Relaxed crystal structures

BaIrSi (P4/nmm), relaxed in vdW-DF-cx:
{"group": "P4/nmm", "origin": 2, "cell": {"a": 4.113, "c": 9.372}, "sites": [["Ba", "2c", 0.25, 0.25, 0.3001], ["Ir", "2a", 0.75, 0.25, 0], ["Si", "2c", 0.25, 0.25, 0.8686]]}

NbSiSb (P4/nmm), relaxed in vdW-DF-cx:
{"group": "P4/nmm", "origin": 2, "cell": {"a": 3.64, "c": 8.178}, "sites": [["Nb", "2c", 0.25, 0.25, 0.2397], ["Si", "2a", 0.75, 0.25, 0], ["Sb", "2c", 0.25, 0.25, 0.6164]]}

TaSiSb (P4/nmm), relaxed in vdW-DF-cx:
{"group": "P4/nmm", "origin": 2, "cell": {"a": 3.648, "c": 8.127}, "sites": [["Ta", "2c", 0.25, 0.25, 0.2394], ["Si", "2a", 0.75, 0.25, 0], ["Sb", "2c", 0.25, 0.25, 0.6164]]}

TaSiAs (P4/nmm), relaxed in vdW-DF-cx:
{"group": "P4/nmm", "origin": 2, "cell": {"a": 3.489, "c": 7.859}, "sites": [["Ta", "2c", 0.25, 0.25, 0.2552], ["Si", "2a", 0.75, 0.25, 0], ["As", "2c", 0.25, 0.25, 0.6108]]}

ZrSiSb (P4/nmm), relaxed in vdW-DF-cx:
{"group": "P4/nmm", "origin": 2, "cell": {"a": 3.733, "c": 8.612}, "sites": [["Zr", "2c", 0.25, 0.25, 0.2446], ["Si", "2a", 0.75, 0.25, 0], ["Sb", "2c", 0.25, 0.25, 0.6093]]}

BaMgSi (P4/nmm), relaxed in optB86b-vdW:
{"group": "P4/nmm", "origin": 2, "cell": {"a": 4.611, "c": 7.8}, "sites": [["Ba", "2c", 0.25, 0.25, 0.3415], ["Mg", "2a", 0.75, 0.25, 0], ["Si", "2c", 0.25, 0.25, 0.7938]]}

SrMgSi (P4/nmm), relaxed in vdW-DF-cx:
{"group": "P4/nmm", "origin": 2, "cell": {"a": 4.501, "c": 7.517}, "sites": [["Sr", "2c", 0.25, 0.25, 0.3424], ["Mg", "2a", 0.75, 0.25, 0], ["Si", "2c", 0.25, 0.25, 0.7792]]}

BaCdSi (P4/nmm), relaxed in optB86b-vdW:
{"group": "P4/nmm", "origin": 2, "cell": {"a": 4.619, "c": 7.796}, "sites": [["Ba", "2c", 0.25, 0.25, 0.3308], ["Cd", "2a", 0.75, 0.25, 0], ["Si", "2c", 0.25, 0.25, 0.7884]]}

CaMgSi (P4/nmm), relaxed in vdW-DF-cx:
{"group": "P4/nmm", "origin": 2, "cell": {"a": 4.351, "c": 7.289}, "sites": [["Ca", "2c", 0.25, 0.25, 0.3467], ["Mg", "2a", 0.75, 0.25, 0], ["Si", "2c", 0.25, 0.25, 0.7657]]}

BaCaSi (P4/nmm), relaxed in optB86b-vdW:
{"group": "P4/nmm", "origin": 2, "cell": {"a": 4.981, "c": 7.88}, "sites": [["Ba", "2c", 0.25, 0.25, 0.3635], ["Ca", "2a", 0.75, 0.25, 0], ["Si", "2c", 0.25, 0.25, 0.7795]]}

LiLaSi (P4/nmm), relaxed in optB86b-vdW:
{"group": "P4/nmm", "origin": 2, "cell": {"a": 4.428, "c": 6.812}, "sites": [["La", "2c", 0.25, 0.25, 0.3162], ["Li", "2a", 0.75, 0.25, 0], ["Si", "2c", 0.25, 0.25, 0.7769]]}

LiNdSi (P4/nmm), relaxed in vdW-DF-cx:
{"group": "P4/nmm", "origin": 2, "cell": {"a": 4.328, "c": 6.727}, "sites": [["Nd", "2c", 0.25, 0.25, 0.3183], ["Li", "2a", 0.75, 0.25, 0], ["Si", "2c", 0.25, 0.25, 0.769]]}

LiSmSi (P4/nmm), relaxed in vdW-DF-cx:
{"group": "P4/nmm", "origin": 2, "cell": {"a": 4.241, "c": 6.841}, "sites": [["Sm", "2c", 0.25, 0.25, 0.3254], ["Li", "2a", 0.75, 0.25, 0], ["Si", "2c", 0.25, 0.25, 0.7619]]}

LiSmSi (P4/nmm), relaxed in r2SCAN+rVV10:
{"group": "P4/nmm", "origin": 2, "cell": {"a": 4.278, "c": 6.796}, "sites": [["Sm", "2c", 0.25, 0.25, 0.321], ["Li", "2a", 0.75, 0.25, 0], ["Si", "2c", 0.25, 0.25, 0.7642]]}

LiYSi (P4/nmm), relaxed in vdW-DF-cx:
{"group": "P4/nmm", "origin": 2, "cell": {"a": 4.132, "c": 6.915}, "sites": [["Y", "2c", 0.25, 0.25, 0.331], ["Li", "2a", 0.75, 0.25, 0], ["Si", "2c", 0.25, 0.25, 0.7556]]}

LiSmSi (P-62m), relaxed in vdW-DF-cx:
{"group": "P-62m", "cell": {"a": 7.087, "c": 4.292}, "sites": [["Li", "3f", 0.2319, 0, 0], ["Sm", "3g", 0.5752, 0, 0.5], ["Si", "1b", 0, 0, 0.5], ["Si", "2c", "1/3", "2/3", 0]]}

LiSmSi (Pnma), relaxed in vdW-DF-cx:
{"group": "Pnma", "cell": {"a": 7.214, "b": 4.394, "c": 7.67}, "sites": [["Sm", "4c", 0.004, 0.25, 0.7176], ["Li", "4c", 0.1793, 0.25, 0.0783], ["Si", "4c", 0.2707, 0.25, 0.409]]}
